Relaxed point defects in MgSeO3 (C2/c)

Each is one defect in a periodic cell, named by the atoms that it adds and removes. Nearby atoms may have rearranged, and its site needn't be the most stable one. Unless it was free, the lattice is the bulk crystal's, which may come from another functional.

O in place of one Se atom (Mg16O49Se15, charge -5, atomic moments summing to 0.8 μB), loosely relaxed in r2SCAN:
80
Lattice="7.8243 5.0019 -0.0032 -7.8243 5.0019 0.0032 -5.2762 0 13.9935" pbc="T T T"
O -3.159 5.22 0.329
O -2.618 7.702 0.309
O 0.1 7.165 0.39
Mg 0.938 1.094 0.587
O -3.002 1.985 0.682
O 6.827 5.185 1.05
Mg -4.437 3.665 1.238
Mg 3.58 3.646 1.282
Se -2.519 6.346 1.432
O -5.715 5.03 1.636
Se -2.1 1.184 1.877
Se 0.547 7.175 2.088
O 2.332 7.152 2.096
O 0.732 2.188 2.414
O 4.561 5.034 2.418
O -3.807 6.942 2.391
O 2.143 4.32 2.504
Se 0.483 3.891 2.596
O -2.971 3.965 2.748
Mg -5.619 5.876 3.329
Mg 2.912 5.921 3.537
O 0.255 4.029 4.276
Se -3.23 3.777 4.423
O -3.554 2.079 4.513
O -4.818 4.387 4.531
O -7.299 5.058 4.683
O 1.309 6.854 4.74
O -5.106 7.293 4.828
Se -3.669 8.235 4.919
Se -0.607 1.245 5.154
O 3.234 4.715 5.298
Se -0.09 6.349 5.599
Mg -6.233 3.678 5.794
Mg 1.449 3.584 5.908
O -1.797 0.363 6.008
O -2.935 7.744 6.34
O 0.267 2.01 6.395
Mg -3.61 1.308 6.459
O -0.13 7.735 6.623
O 0.531 5.234 6.741
O -3.255 3.315 6.981
O -5.318 2.125 7.238
O -5.503 4.739 7.341
O -5.537 8.036 7.65
Mg -1.634 8.973 7.555
O 4.261 4.884 8.001
Se -4.588 3.496 8.131
Mg -6.818 6.208 8.197
Mg 1.146 6.354 8.471
O -8.168 4.917 8.564
Se -4.59 8.797 8.84
O -1.307 2.884 8.933
O -0.006 2.708 9.258
O -1.753 7.752 9.306
O -6.158 2.949 9.494
O 2.061 4.847 9.523
O -0.389 5.581 9.562
Se -2.026 6.085 9.55
O -5.476 6.198 9.826
Mg -7.755 3.916 10.114
Mg 0.331 4.045 10.694
O -2.361 5.982 11.213
O -7.35 5.476 11.531
Se -5.789 6.18 11.47
O -10.099 5.169 11.656
O -7.693 2.668 11.799
O -1.334 3.116 11.754
O -6.258 7.814 11.784
Se -6.258 1.72 11.916
Se -3.295 8.91 12.108
O 0.587 5.267 12.382
Se -2.738 3.665 12.565
Mg -8.831 6.298 12.659
Mg -1.188 6.492 12.852
O -12.304 4.737 13.026
O -5.571 2.308 13.341
O -2.366 8.097 13.284
O -2.115 4.837 13.648
Mg -6.189 8.733 13.624
O -2.763 2.406 13.761

Mg in place of one O atom (Mg17O47Se16, charge +2), loosely relaxed in r2SCAN:
80
Lattice="7.8243 5.0019 -0.0032 -7.8243 5.0019 0.0032 -5.2762 0 13.9935" pbc="T T T"
O -3.293 5.04 0.322
O -2.615 7.463 0.266
Mg 1.02 1.166 0.455
Mg 1.742 6.166 0.54
O 4.675 6.71 0.704
O 0.213 7.531 0.796
Mg 3.398 3.249 1.248
Mg -4.142 3.437 1.157
O 6.585 4.9 1.246
Se -2.491 6.111 1.387
O -6.013 4.641 1.735
O 1.595 2.484 1.992
Se 5.403 5.869 2.004
O 2.248 7.167 2.221
Se 0.863 8.268 2.221
Se 0.505 3.903 2.342
O 4.025 4.84 2.363
O -3.758 6.652 2.381
O -2.97 3.797 2.735
Mg -5.48 6.026 3.448
O 1.195 4.512 3.829
Mg 2.713 5.914 3.867
Se -3.213 3.751 4.404
O -4.775 4.432 4.495
O -7.204 5.22 4.49
O -3.622 2.113 4.713
O 1.221 7.108 4.75
O -4.968 7.349 4.843
Se -3.526 8.268 4.974
Se -0.579 1.301 5.103
O 3.391 4.73 5.441
Se -0.118 6.479 5.634
Mg -6.251 3.846 5.737
Mg 1.594 3.654 5.835
O -9.44 5.258 5.953
O 0.347 2.092 6.286
O -2.84 7.693 6.384
Mg -3.512 1.212 6.606
O 0.619 5.281 6.595
O -0.063 7.727 6.83
O -5.139 2.361 7.358
O -5.798 4.832 7.405
Mg -1.674 8.885 7.529
O -2.27 2.351 7.715
O -5.503 8.116 7.672
O 4.336 4.855 8.117
Mg -6.678 6.512 8.126
Mg 1.052 6.33 8.326
Se -5.12 3.686 8.483
O -8.501 5.296 8.71
Se -4.609 8.847 8.916
Se -1.569 1.78 9.121
O -0.125 2.701 9.203
O -6.478 3.136 9.383
O -1.724 7.849 9.37
O 2.039 4.963 9.495
O -0.437 5.607 9.496
Se -2.046 6.17 9.54
O -5.492 6.104 9.802
Mg -8.157 3.983 10.393
Mg 0.394 4.072 10.566
O -2.371 5.969 11.202
Se -5.839 6.164 11.433
O -7.433 5.548 11.488
O -1.281 3.213 11.72
O -9.879 4.714 11.744
O -6.195 7.82 11.748
O -7.701 2.68 11.908
Se -6.264 1.758 12.033
Se -3.337 8.7 12.156
Se -2.788 3.553 12.389
O 0.646 5.253 12.352
Mg -8.868 6.231 12.679
Mg -1.126 6.323 12.764
O -12.216 4.679 13.075
O -2.593 7.702 13.433
O -5.66 2.227 13.532
O -2.736 2.184 13.457
Mg -6.323 8.745 13.574
O -2.397 4.717 13.667

Mg in place of one O atom (Mg17O47Se16, charge +4), loosely relaxed in r2SCAN:
80
Lattice="7.8243 5.0019 -0.0032 -7.8243 5.0019 0.0032 -5.2762 0 13.9935" pbc="T T T"
O 0.554 7.759 0.218
O -3.198 5.239 0.349
O -2.591 7.689 0.334
Mg 0.927 1.214 0.442
O -2.828 1.894 0.675
Mg -3.874 3.536 1.142
O 6.934 5.086 1.07
Mg 3.523 3.677 1.267
Se -2.587 6.364 1.468
O -5.928 4.701 1.632
Se -2.005 1.078 1.922
Se 1.099 8.215 1.913
O 2.491 7.295 2.046
O 0.858 2.127 2.29
O -3.991 6.871 2.3
O 2.045 4.424 2.42
O 4.584 4.998 2.417
Se 0.465 3.789 2.533
O -2.879 3.931 2.84
Mg -5.624 5.991 3.356
Mg 2.945 5.885 3.481
O 0.225 3.896 4.206
Se -3.354 3.795 4.441
O -4.972 4.35 4.362
O 1.212 6.891 4.635
O -3.681 2.113 4.661
O -7.395 5.277 4.808
O -5.061 7.177 4.864
Se -3.627 8.114 4.861
Se -0.784 1.37 5.246
O 3.245 4.611 5.184
Se -0.14 6.365 5.504
Mg 1.546 3.536 5.674
Mg -6.345 3.763 5.676
O -1.867 0.442 6.19
O -2.946 7.691 6.327
Mg -3.831 1.019 6.388
O 0.026 2.263 6.541
O 0.581 5.212 6.612
O -0.079 7.665 6.678
O -5.09 2.329 7.344
O -5.758 4.789 7.323
Mg -1.742 8.812 7.449
O -5.82 8.126 7.712
Mg -0.073 3.835 7.892
O 4.113 4.827 8.042
Mg -6.701 6.309 8.19
Mg 0.907 6.508 8.288
Se -5.079 3.686 8.434
O -8.462 5.16 8.656
Se -4.819 8.886 8.92
O -0.712 5.323 9.144
O -1.598 7.786 9.246
O -6.446 3.172 9.324
Se -1.635 1.378 9.386
O -0.268 2.519 9.37
O 1.732 4.949 9.384
Se -2.21 6.205 9.508
O -5.518 6.071 9.809
Mg -8.082 3.998 10.402
Mg 0.184 4.047 10.756
O -9.672 5.567 10.86
O -2.273 6.055 11.167
Se -5.784 6.181 11.477
O -7.308 5.468 11.636
O -1.426 3.189 11.677
O -6.26 7.845 11.732
O -7.685 2.657 11.773
Se -6.228 1.77 11.89
O 0.635 5.294 12.298
Se -2.807 3.7 12.564
Mg -8.867 6.366 12.662
Se -3.702 8.317 12.686
O -12.042 4.889 12.847
Mg -1.09 6.426 12.847
O -5.572 2.315 13.313
O -9.976 3.192 13.295
Mg -6.466 8.866 13.534
O -2.131 4.852 13.625
O -2.736 2.37 13.689

Mg in place of one O atom (Mg17O47Se16, charge -2), loosely relaxed in r2SCAN:
80
Lattice="7.8243 5.0019 -0.0032 -7.8243 5.0019 0.0032 -5.2762 0 13.9935" pbc="T T T"
Mg 1.123 0.997 0.53
O -2.96 5.002 0.456
O -2.363 7.491 0.53
O 0.425 7.513 0.642
O -2.806 1.78 0.717
O 6.992 4.991 1.104
Mg -3.965 3.399 1.233
Mg 3.707 3.435 1.258
Se -2.397 6.128 1.618
O -5.828 4.553 1.751
Se -1.94 0.98 1.942
Se 1.076 8.064 2.078
O 2.51 7.141 2.164
O 0.953 1.986 2.355
O 2.237 4.249 2.428
O 4.677 4.866 2.435
Se 0.633 3.668 2.484
O -3.797 6.661 2.457
O -2.92 3.881 2.855
Mg -5.509 5.79 3.453
Mg 3.008 5.821 3.547
O 0.292 3.908 4.119
O -3.541 2.014 4.569
Se -3.145 3.701 4.581
O -7.294 5.069 4.588
O 1.232 6.778 4.595
O -4.766 4.332 4.676
O -5.146 7.248 4.792
Se -3.701 8.162 4.839
Se -0.613 1.233 5.147
O 3.261 4.653 5.246
Se -0.185 6.262 5.402
Mg -6.351 3.625 5.676
Mg 1.485 3.598 5.783
O -9.488 5.32 6.138
O 0.257 2.092 6.324
O -3.001 7.599 6.253
Mg -3.574 1.441 6.547
O 0.438 5.155 6.546
O -0.235 7.614 6.49
O -2.764 3.181 6.825
O -5.445 2.376 7.196
Mg -1.827 8.756 7.306
O -6.406 4.795 7.361
O -5.476 8.168 7.58
O 4.272 4.965 7.959
Mg -6.731 6.675 8.146
Mg -1.532 3.577 8.202
Mg 0.797 6.403 8.205
Se -5.346 3.765 8.304
Se -4.698 9.031 8.831
O -0.869 5.52 8.933
O -0.151 2.687 9.127
O -1.47 8.065 9.098
O -6.557 3.106 9.347
O 1.901 5.104 9.315
Se -2.257 6.413 9.482
O -5.533 6.155 9.687
Se -3.245 3.979 10.211
Mg -8.156 3.789 10.593
Mg 0.208 3.682 10.702
O -1.956 6.605 11.124
Se -5.725 6.058 11.348
O -7.298 5.393 11.491
O -9.773 4.714 11.645
O -6.122 7.698 11.749
Se -6.097 1.6 11.984
O -7.486 2.58 11.986
O -1.129 2.793 11.975
Se -3.159 8.625 12.197
O 0.73 5.127 12.314
Se -2.653 3.332 12.6
Mg -8.76 6.035 12.819
Mg -1.053 6.289 12.898
O -12.074 4.662 13.013
O -5.42 2.096 13.433
O -2.252 7.897 13.445
O -2.003 4.622 13.584
Mg -6.142 8.658 13.563
O -2.47 2.018 13.978

Mg in place of one O atom (Mg17O47Se16, charge -4), loosely relaxed in r2SCAN:
80
Lattice="7.8243 5.0019 -0.0032 -7.8243 5.0019 0.0032 -5.2762 0 13.9935" pbc="T T T"
O -2.559 7.56 0.108
O -3.164 5.122 0.308
Mg 1.841 6.09 0.439
Mg 1.106 1.195 0.498
O 0.206 7.339 0.5
O -2.978 2.057 0.78
Mg 3.291 3.445 0.986
O 6.69 5.124 1.091
Mg -4.376 3.699 1.287
Se -2.429 6.285 1.317
O -5.725 5.007 1.62
O 1.582 2.629 1.905
Se -2.216 1.108 1.97
Se 0.829 4.378 2.17
O 2.258 7.193 2.167
O -3.651 6.928 2.311
Se 0.458 7.369 2.294
O 4.341 5.041 2.498
O -3.046 3.928 2.876
Mg -5.535 6.059 3.189
Mg 2.803 5.919 3.664
Se -3.353 3.841 4.516
O -7.377 5.124 4.517
O -4.949 4.431 4.588
O 1.224 6.783 4.75
O -3.67 2.152 4.771
O -5.096 7.343 4.775
O -0.051 4.341 4.863
Se -3.635 8.251 4.895
Se -0.619 1.27 5.155
O 3.267 4.711 5.342
Se -0.082 5.894 5.58
Mg -6.477 3.637 5.73
Mg 1.479 3.577 5.967
O -9.573 5.273 5.979
O -2.948 7.712 6.323
O 0.368 1.91 6.392
Mg -3.564 1.191 6.581
O 0.842 5.268 6.905
O 0.019 7.821 6.951
O -5.69 4.819 7.384
Mg -1.58 8.81 7.426
O -5.061 2.35 7.451
O -2.263 2.346 7.719
O -5.456 8.017 7.719
O 4.297 4.845 8.085
Mg -6.645 6.416 8.166
Mg 0.917 6.583 8.303
Se -5.028 3.712 8.497
O -8.457 5.289 8.701
Se -4.649 8.888 8.946
Se -1.533 1.777 9.124
O -0.076 2.699 9.125
O -1.711 7.919 9.322
O -6.374 3.237 9.469
O 1.976 4.988 9.459
O -0.483 5.643 9.51
Se -2.079 6.257 9.588
O -5.442 6.081 9.819
Mg -8.172 4.019 10.427
Mg 0.255 4.052 10.594
O -2.383 6.181 11.225
O -1.368 3.068 11.435
O -7.377 5.558 11.5
Se -5.795 6.199 11.462
O -9.807 4.764 11.662
O -6.182 7.856 11.67
O -7.702 2.638 11.834
Se -6.243 1.712 11.893
Se -3.097 3.078 11.903
Se -3.263 8.732 12.146
O 0.666 5.235 12.302
Mg -8.868 6.321 12.668
Mg -1.075 6.306 12.923
O -12.198 4.734 12.952
O -5.554 2.236 13.315
O -2.72 2.155 13.396
O -2.502 7.85 13.424
Mg -6.213 8.793 13.592
O -2.058 4.978 13.842

Mg in place of one O atom (Mg17O47Se16, charge +3, atomic moments summing to 0.7 μB), loosely relaxed in r2SCAN:
80
Lattice="7.8243 5.0019 -0.0032 -7.8243 5.0019 0.0032 -5.2762 0 13.9935" pbc="T T T"
O -3.243 5.074 0.328
O -2.615 7.509 0.278
Mg 1.048 1.132 0.414
Mg 1.82 6.368 0.36
O 4.656 6.704 0.703
O 0.233 7.549 0.745
Mg 3.416 3.291 1.218
Mg -4.077 3.472 1.165
O 6.561 4.881 1.247
Se -2.504 6.172 1.408
O -6.012 4.636 1.745
O 1.472 2.462 2.022
Se 5.388 5.855 2
O 2.242 7.147 2.177
Se 0.86 8.255 2.203
O -3.838 6.676 2.345
O 4.002 4.841 2.381
Se 0.273 3.602 2.545
O -2.888 3.808 2.766
Mg -5.453 5.956 3.495
O 1.035 4.483 3.754
Mg 2.734 5.936 3.854
Se -3.172 3.724 4.44
O -4.74 4.385 4.507
O -7.174 5.174 4.519
O -3.585 2.083 4.696
O 1.216 7.056 4.729
O -5.018 7.368 4.818
Se -3.556 8.272 4.954
Se -0.556 1.255 5.121
O 3.334 4.729 5.418
Se -0.134 6.459 5.63
Mg -6.225 3.784 5.766
Mg 1.608 3.619 5.948
O -9.444 5.226 5.944
O 0.35 2.058 6.311
O -2.873 7.698 6.36
Mg -3.524 1.197 6.608
O 0.593 5.257 6.593
O -0.069 7.714 6.812
O -5.147 2.361 7.322
O -5.781 4.827 7.407
Mg -1.683 8.87 7.533
O -2.267 2.335 7.698
O -5.491 8.077 7.72
O 4.331 4.838 8.106
Mg -6.677 6.479 8.166
Mg 1.044 6.328 8.325
Se -5.108 3.672 8.474
O -8.502 5.294 8.705
Se -4.601 8.848 8.944
Se -1.578 1.779 9.117
O -0.132 2.696 9.209
O -6.47 3.126 9.368
O -1.728 7.852 9.39
O 2.036 4.969 9.487
O -0.444 5.613 9.506
Se -2.051 6.173 9.56
O -5.465 6.086 9.819
Mg -8.126 4.003 10.375
Mg 0.398 4.079 10.553
O -2.367 5.971 11.232
Se -5.824 6.176 11.446
O -7.414 5.561 11.498
O -9.874 4.811 11.694
O -6.187 7.837 11.737
O -1.3 3.253 11.762
O -7.654 2.713 11.902
Se -6.228 1.779 12.033
Se -3.297 8.763 12.1
O 0.669 5.277 12.337
Se -2.815 3.573 12.413
Mg -8.845 6.271 12.675
Mg -1.069 6.358 12.726
O -12.2 4.696 13.036
O -2.502 7.807 13.381
O -2.725 2.22 13.518
Mg -6.314 8.767 13.543
O -5.646 2.22 13.553
O -2.484 4.749 13.71

Mg in place of one O atom (Mg17O47Se16, charge +1, atomic moments summing to 0.7 μB), loosely relaxed in r2SCAN:
80
Lattice="7.8243 5.0019 -0.0032 -7.8243 5.0019 0.0032 -5.2762 0 13.9935" pbc="T T T"
O -2.668 7.47 0.239
O -3.253 5.04 0.339
Mg 1.088 1.107 0.529
Mg 1.678 6.108 0.54
O 4.673 6.77 0.708
O 0.031 7.166 0.67
Mg -4.212 3.497 1.223
O 6.503 4.877 1.212
Mg 3.426 3.256 1.27
Se -2.447 6.137 1.383
O -5.807 4.768 1.834
O 1.63 2.517 2.012
Se 5.381 5.891 1.984
Se 0.759 8.305 2.021
O 2.199 7.193 2.118
Se 0.519 3.915 2.332
O 3.98 4.888 2.362
O -3.679 6.706 2.418
O -2.948 3.801 2.769
Mg -5.41 5.995 3.429
O 1.177 4.552 3.833
Mg 2.692 5.97 3.799
Se -3.143 3.752 4.437
O -7.169 5.223 4.53
O -4.659 4.506 4.619
O -3.616 2.123 4.722
O 1.309 7.11 4.808
O -4.975 7.376 4.822
Se -3.537 8.298 4.956
Se -0.56 1.298 5.088
O 3.381 4.755 5.426
Se -0.076 6.502 5.605
Mg -6.202 3.863 5.719
Mg 1.583 3.68 5.8
O -9.431 5.271 5.955
O 0.335 2.12 6.281
O -2.853 7.716 6.37
Mg -3.518 1.217 6.59
O 0.593 5.282 6.598
O -0.061 7.736 6.822
O -5.136 2.356 7.392
O -5.814 4.83 7.417
Mg -1.667 8.887 7.51
O -2.281 2.35 7.722
O -5.515 8.126 7.653
O 4.331 4.858 8.109
Mg -6.691 6.522 8.11
Mg 1.037 6.334 8.318
Se -5.139 3.689 8.501
O -8.506 5.295 8.708
Se -4.617 8.847 8.901
Se -1.575 1.774 9.124
O -0.136 2.702 9.2
O -6.497 3.132 9.395
O -1.717 7.852 9.359
O 2.03 4.961 9.483
O -0.443 5.603 9.495
Se -2.048 6.176 9.543
O -5.506 6.095 9.781
Mg -8.165 3.969 10.42
Mg 0.38 4.07 10.575
O -2.367 5.989 11.202
Se -5.851 6.166 11.416
O -7.445 5.548 11.483
O -1.31 3.197 11.694
O -9.885 4.702 11.747
O -6.207 7.821 11.711
O -7.675 2.663 11.932
Se -6.249 1.717 12.078
Se -3.346 8.68 12.17
Se -2.799 3.533 12.402
O 0.635 5.226 12.365
Mg -8.873 6.208 12.706
Mg -1.131 6.331 12.795
O -4.399 9.643 13.106
O -2.605 7.696 13.427
O -2.747 2.163 13.453
O -5.637 2.162 13.578
Mg -6.313 8.649 13.594
O -2.389 4.703 13.663

Mg in place of one O atom (Mg17O47Se16, charge -1, atomic moments summing to 0.7 μB), loosely relaxed in r2SCAN:
80
Lattice="7.8243 5.0019 -0.0032 -7.8243 5.0019 0.0032 -5.2762 0 13.9935" pbc="T T T"
O -3.183 5.073 0.342
O -2.486 7.503 0.383
Mg 1.007 1.061 0.504
O -2.839 1.865 0.719
O 0.337 7.575 0.661
O 6.956 5.083 1.068
Mg -4.059 3.439 1.205
Mg 3.725 3.534 1.327
Se -2.514 6.128 1.506
O -5.905 4.603 1.736
Se -1.96 1.074 1.937
Se 1.011 8.115 2.092
O 2.436 7.18 2.169
O 0.956 2.036 2.338
O -3.888 6.726 2.352
Se 0.628 3.713 2.541
O 2.233 4.295 2.481
O 4.692 4.94 2.459
O -2.976 3.984 2.768
Mg -5.51 5.803 3.457
Mg 3.005 5.877 3.56
O 0.311 3.897 4.188
O -3.497 2.045 4.503
Se -3.098 3.74 4.54
O -4.729 4.345 4.685
O -7.248 5.1 4.685
O 1.246 6.791 4.702
O -5.126 7.264 4.8
Se -3.683 8.183 4.814
Se -0.588 1.241 5.23
O 3.299 4.675 5.275
Se -0.169 6.264 5.496
Mg -6.265 3.642 5.743
Mg 1.531 3.584 5.831
O -9.441 5.303 6.225
O -2.926 7.581 6.185
O 0.261 2.113 6.439
Mg -3.509 1.415 6.525
O -2.64 3.178 6.641
O 0.427 5.107 6.63
O -0.194 7.568 6.655
O -5.357 2.355 7.256
O -6.198 4.79 7.408
Mg -1.834 8.688 7.353
O -5.384 8.118 7.617
Mg -1.264 3.365 7.952
O 4.343 4.896 7.976
Mg -6.565 6.602 8.21
Mg 0.848 6.349 8.25
Se -5.278 3.664 8.427
Se -4.628 8.995 8.871
O -0.027 2.595 9.165
O -0.747 5.345 9.162
O -1.598 7.866 9.242
O -6.637 3.099 9.347
O 1.94 5.048 9.339
Se -2.196 6.217 9.543
Se -3.264 2.822 9.809
O -5.37 6.058 9.801
Mg 0.272 3.829 10.588
Mg -8.161 3.878 10.592
O -2.212 6.121 11.208
Se -5.729 6.106 11.443
O -7.32 5.469 11.488
O -9.781 4.785 11.599
O -6.122 7.754 11.738
O -1.24 3.047 11.837
Se -6.17 1.638 11.918
O -7.623 2.56 11.905
Se -3.178 8.701 12.154
O 0.713 5.162 12.295
Se -2.664 3.582 12.637
Mg -8.803 6.222 12.702
Mg -1.074 6.339 12.921
O -12.089 4.721 12.974
O -5.486 2.187 13.343
O -2.307 7.92 13.387
Mg -6.198 8.712 13.557
O -1.935 4.708 13.724
O -2.654 2.239 13.767

Mg in place of one O atom (Mg17O47Se16, charge -3, atomic moments summing to 0.7 μB), loosely relaxed in r2SCAN:
80
Lattice="7.8243 5.0019 -0.0032 -7.8243 5.0019 0.0032 -5.2762 0 13.9935" pbc="T T T"
O -2.575 7.554 0.166
O -3.158 5.098 0.312
Mg 1.843 6.109 0.44
Mg 1.093 1.206 0.52
O 0.204 7.333 0.499
O -3.077 1.952 0.733
Mg 3.368 3.43 1.132
O 6.673 5.105 1.091
Mg -4.396 3.688 1.278
Se -2.42 6.24 1.347
O -5.729 5.009 1.607
Se -2.278 1.053 1.939
O 1.619 2.634 1.903
Se 0.841 4.372 2.146
O 2.256 7.177 2.155
Se 0.454 7.359 2.298
O 4.267 4.959 2.409
O -3.631 6.86 2.366
O -3.046 3.873 2.832
Mg -5.536 6.019 3.216
Mg 2.769 5.905 3.679
Se -3.348 3.806 4.477
O -7.364 5.136 4.515
O -4.938 4.408 4.562
O -3.673 2.12 4.736
O 1.21 6.796 4.739
O -0.046 4.361 4.83
O -5.107 7.331 4.784
Se -3.645 8.23 4.917
Se -0.623 1.273 5.148
O 3.259 4.702 5.339
Se -0.097 5.902 5.57
Mg -6.486 3.644 5.719
Mg 1.463 3.585 5.954
O -9.574 5.27 5.969
O 0.343 1.927 6.392
O -2.968 7.705 6.354
Mg -3.573 1.184 6.562
O 0.821 5.269 6.896
O 0.012 7.829 6.953
O -5.061 2.362 7.443
O -5.71 4.833 7.368
Mg -1.589 8.813 7.421
O -2.27 2.352 7.703
O -5.477 8.038 7.717
O 4.299 4.856 8.086
Mg -6.656 6.434 8.154
Mg 0.935 6.595 8.281
Se -5.034 3.734 8.476
O -8.486 5.305 8.712
Se -4.639 8.884 8.934
Se -1.551 1.791 9.107
O -0.097 2.71 9.154
O -1.726 7.919 9.353
O -6.368 3.251 9.466
O 1.999 4.995 9.474
O -0.453 5.666 9.509
Se -2.056 6.245 9.548
O -5.453 6.098 9.809
Mg -8.158 4.026 10.412
Mg 0.346 4.091 10.562
O -2.394 6.085 11.188
Se -5.801 6.2 11.449
O -7.391 5.578 11.491
O -1.276 3.173 11.552
O -9.817 4.783 11.677
O -6.162 7.859 11.683
O -7.689 2.655 11.835
Se -6.225 1.74 11.927
Se -3.276 8.743 12.127
Se -2.883 3.403 12.153
O 0.681 5.255 12.303
Mg -8.843 6.292 12.704
Mg -1.08 6.314 12.844
O -12.194 4.744 12.953
O -2.701 2.197 13.399
O -5.567 2.255 13.368
O -2.52 7.81 13.387
Mg -6.208 8.774 13.597
O -2.119 4.872 13.72

Mg in place of one Se atom (Mg17O48Se15, charge -2), loosely relaxed in r2SCAN:
80
Lattice="7.8243 5.0019 -0.0032 -7.8243 5.0019 0.0032 -5.2762 0 13.9935" pbc="T T T"
O -2.522 7.656 0.234
O -3.132 5.198 0.35
Mg 0.926 1.207 0.521
O 0.349 7.64 0.585
O -2.872 1.952 0.651
O 6.935 5.177 0.942
Mg -4.041 3.549 1.151
Mg 3.591 3.808 1.406
Se -2.509 6.381 1.423
O -5.855 4.661 1.585
Se -1.911 1.188 1.862
Se 1.057 8.207 2.008
O 2.5 7.312 2.146
O 0.762 1.963 2.3
O -3.89 6.898 2.272
O 2.234 4.546 2.453
O 4.813 5.051 2.479
O -2.907 3.961 2.826
Mg 0.671 3.718 2.884
Mg -5.741 5.955 3.326
Mg 2.856 5.934 3.585
Se -3.31 3.841 4.464
O -4.93 4.386 4.461
O 0.052 4.393 4.548
O -7.365 5 4.58
O -3.606 2.16 4.706
O 1.226 6.805 4.679
O -5.228 7.338 4.787
Se -3.76 8.244 4.873
Se -0.653 1.173 5.104
O 3.22 4.722 5.359
Se -0.117 6.019 5.446
Mg -6.439 3.578 5.712
Mg 1.377 3.585 5.915
O -9.608 5.216 5.959
O 0.256 1.923 6.339
O -3.024 7.661 6.265
Mg -3.591 1.159 6.523
O 0.568 5.184 6.787
O -0.086 7.653 6.775
O -5.165 2.333 7.321
O -5.799 4.796 7.318
Mg -1.666 8.743 7.362
O -2.34 2.338 7.671
O -5.552 8.035 7.67
O 4.256 4.823 8.055
Mg -6.722 6.428 8.113
Mg 0.852 6.467 8.222
Se -5.132 3.674 8.412
O -8.537 5.283 8.657
Se -4.702 8.866 8.891
Se -1.62 1.76 9.068
O -0.171 2.684 9.157
O -6.498 3.189 9.339
O -1.755 7.882 9.309
O 1.928 4.991 9.394
O -0.529 5.61 9.49
Se -2.118 6.22 9.571
O -5.502 6.071 9.765
Mg -8.208 4.064 10.367
Mg 0.307 4.074 10.549
O -2.409 6.094 11.226
Se -5.801 6.206 11.414
O -9.845 4.945 11.538
O -7.388 5.584 11.499
O -1.337 3.118 11.629
O -6.172 7.872 11.647
Se -6.263 1.779 11.848
O -7.721 2.693 11.772
Se -3.207 8.834 12.102
O 0.658 5.292 12.259
Se -2.701 3.638 12.543
Mg -8.855 6.316 12.698
O -12.142 4.838 12.908
Mg -1.141 6.448 12.861
O -5.548 2.349 13.244
O -2.306 8.064 13.321
Mg -6.176 8.833 13.491
O -2.696 2.283 13.613
O -1.998 4.763 13.607

Mg in place of one Se atom (Mg17O48Se15, charge -1, atomic moments summing to 0.9 μB), loosely relaxed in r2SCAN:
80
Lattice="7.8243 5.0019 -0.0032 -7.8243 5.0019 0.0032 -5.2762 0 13.9935" pbc="T T T"
O -2.552 7.684 0.272
O -3.149 5.212 0.364
Mg 0.947 1.21 0.495
O 0.308 7.643 0.642
O -2.886 1.944 0.662
O 6.924 5.176 1.047
Mg -4.06 3.548 1.164
Mg 3.468 3.692 1.289
Se -2.536 6.398 1.437
O -5.873 4.651 1.646
Se -2.039 1.124 1.897
O 2.471 7.24 2.141
Se 1.037 8.185 2.058
O 0.923 2.136 2.271
O 1.985 4.467 2.289
O -3.939 6.885 2.281
O 4.603 4.997 2.395
Mg 0.275 3.828 2.8
O -2.807 3.912 2.815
Mg -5.666 5.966 3.363
Mg 2.809 5.853 3.587
O -4.862 4.359 4.427
Se -3.257 3.78 4.456
O -7.298 5.051 4.531
O 0.057 4.405 4.558
O -3.587 2.105 4.66
O 1.239 6.802 4.668
O -5.166 7.309 4.815
Se -3.695 8.194 4.919
Se -0.617 1.186 5.107
O 3.25 4.695 5.301
Se -0.106 6.073 5.499
Mg -6.39 3.592 5.695
Mg 1.391 3.593 5.891
O -9.559 5.186 5.921
O 0.287 1.923 6.339
O -3.004 7.664 6.343
Mg -3.577 1.148 6.507
O -0.056 7.648 6.749
O 0.605 5.198 6.792
O -5.14 2.349 7.297
O -5.793 4.804 7.306
Mg -1.633 8.766 7.395
O -2.304 2.322 7.624
O -5.544 8.056 7.659
O 4.276 4.83 8.036
Mg -6.699 6.444 8.122
Mg 0.91 6.453 8.25
Se -5.109 3.687 8.398
O -8.522 5.288 8.656
Se -4.673 8.864 8.878
Se -1.611 1.77 9.045
O -0.166 2.696 9.151
O -6.469 3.191 9.33
O -1.722 7.888 9.313
O 1.969 4.99 9.411
O -0.49 5.623 9.503
Se -2.083 6.224 9.559
O -5.5 6.095 9.774
Mg -8.186 4.069 10.371
Mg 0.333 4.077 10.552
O -2.397 6.091 11.212
Se -5.797 6.214 11.425
O -7.386 5.589 11.506
O -1.333 3.131 11.639
O -9.86 4.953 11.558
O -6.176 7.878 11.679
O -7.709 2.707 11.797
Se -6.259 1.788 11.887
Se -3.216 8.837 12.114
O 0.661 5.303 12.298
Se -2.719 3.655 12.503
Mg -8.859 6.321 12.685
Mg -1.157 6.456 12.842
O -12.146 4.833 12.952
O -5.56 2.348 13.302
O -2.318 8.067 13.338
Mg -6.182 8.847 13.517
O -2.698 2.326 13.634
O -2.059 4.792 13.584
